Relaxed structures from a DFT study of CH adsorbed on Ni(111)

They can include metastable forms and reference structures, such as a clean host or a free molecule. Learned potentials proposed many of the starting structures, and made any amorphous part.

A slab (CHNi64, net moment 37.9 μB), relaxed in rev-vdW-DF2 with the first 32 atoms held:
66
Lattice="9.8909 0 0 -4.9455 8.5658 0 0 0 22.5" pbc="T T F"
Ni 0 0 6
Ni 2.473 0 6
Ni 4.946 0 6
Ni 7.418 0 6
Ni -1.236 2.141 6
Ni 1.236 2.141 6
Ni 3.709 2.141 6
Ni 6.182 2.141 6
Ni -2.473 4.283 6
Ni 0 4.283 6
Ni 2.473 4.283 6
Ni 4.946 4.283 6
Ni -3.709 6.424 6
Ni -1.236 6.424 6
Ni 1.236 6.424 6
Ni 3.709 6.424 6
Ni 0 1.428 8.019
Ni 2.473 1.428 8.019
Ni 4.946 1.428 8.019
Ni 7.418 1.428 8.019
Ni -1.236 3.569 8.019
Ni 1.236 3.569 8.019
Ni 3.709 3.569 8.019
Ni 6.182 3.569 8.019
Ni -2.473 5.71 8.019
Ni 0 5.71 8.019
Ni 2.473 5.71 8.019
Ni 4.946 5.71 8.019
Ni -3.709 7.852 8.019
Ni -1.236 7.852 8.019
Ni 1.236 7.852 8.019
Ni 3.709 7.852 8.019
Ni 1.241 0.707 10.032
Ni 3.714 0.711 10.032
Ni 6.187 0.713 10.028
Ni 8.66 0.711 10.031
Ni 0.003 2.853 10.03
Ni 2.481 2.854 10.032
Ni 4.954 2.857 10.037
Ni 7.421 2.857 10.037
Ni -1.236 4.993 10.037
Ni 1.241 4.993 10.031
Ni 3.718 4.996 10.037
Ni 6.186 4.994 10.014
Ni -2.47 7.13 10.037
Ni 0.003 7.134 10.028
Ni 2.479 7.135 10.027
Ni 4.951 7.131 10.037
Ni 0.006 0.001 12.031
Ni 2.481 0.001 12.031
Ni -1.224 2.135 12.03
Ni 1.243 2.138 12.029
Ni 3.712 2.134 12.031
Ni 6.189 2.11 12.025
Ni 0.012 4.275 12.03
Ni 2.475 4.277 12.031
Ni -1.206 6.433 12.025
Ni 1.243 6.42 12.026
Ni 3.692 6.434 12.026
Ni 0.006 8.562 12.027
Ni 2.479 8.562 12.026
Ni -2.446 4.268 12.106
Ni 4.93 4.264 12.104
Ni -3.7 6.447 12.104
C 6.184 4.995 13.225
H 6.18 4.998 14.328

A slab (CHNi64, net moment 38.1 μB), relaxed in rev-vdW-DF2 with the first 32 atoms held:
66
Lattice="9.8909 0 0 -4.9455 8.5658 0 0 0 22.5" pbc="T T F"
Ni 0 0 6
Ni 2.473 0 6
Ni 4.946 0 6
Ni 7.418 0 6
Ni -1.236 2.141 6
Ni 1.236 2.141 6
Ni 3.709 2.141 6
Ni 6.182 2.141 6
Ni -2.473 4.283 6
Ni 0 4.283 6
Ni 2.473 4.283 6
Ni 4.946 4.283 6
Ni -3.709 6.424 6
Ni -1.236 6.424 6
Ni 1.236 6.424 6
Ni 3.709 6.424 6
Ni 0 1.428 8.019
Ni 2.473 1.428 8.019
Ni 4.946 1.428 8.019
Ni 7.418 1.428 8.019
Ni -1.236 3.569 8.019
Ni 1.236 3.569 8.019
Ni 3.709 3.569 8.019
Ni 6.182 3.569 8.019
Ni -2.473 5.71 8.019
Ni 0 5.71 8.019
Ni 2.473 5.71 8.019
Ni 4.946 5.71 8.019
Ni -3.709 7.852 8.019
Ni -1.236 7.852 8.019
Ni 1.236 7.852 8.019
Ni 3.709 7.852 8.019
Ni 1.241 0.711 10.031
Ni 3.714 0.711 10.03
Ni 6.186 0.707 10.032
Ni 8.66 0.707 10.032
Ni 0.009 2.854 10.032
Ni 2.479 2.855 10.032
Ni 4.948 2.853 10.031
Ni 7.424 2.852 10.032
Ni -1.228 4.996 10.032
Ni 1.243 4.995 10.035
Ni 3.714 4.994 10.036
Ni 6.185 4.995 10.031
Ni -2.468 7.136 10.03
Ni 0.008 7.134 10.035
Ni 2.477 7.133 10.035
Ni 4.948 7.133 10.032
Ni 7.424 0.027 12.032
Ni -1.228 2.137 12.03
Ni 1.245 2.137 12.026
Ni 3.715 2.138 12.025
Ni 6.188 2.137 12.029
Ni -2.466 4.279 12.029
Ni -0.021 4.264 12.032
Ni 4.98 4.263 12.033
Ni -3.703 6.421 12.025
Ni -1.23 6.424 12.026
Ni -4.938 8.56 12.026
Ni -2.467 8.562 12.029
Ni 0.004 8.56 12.026
Ni 2.479 4.261 12.114
Ni 1.234 6.426 12.117
Ni 3.731 6.429 12.115
C 2.487 5.702 13.249
H 2.5 5.695 14.351
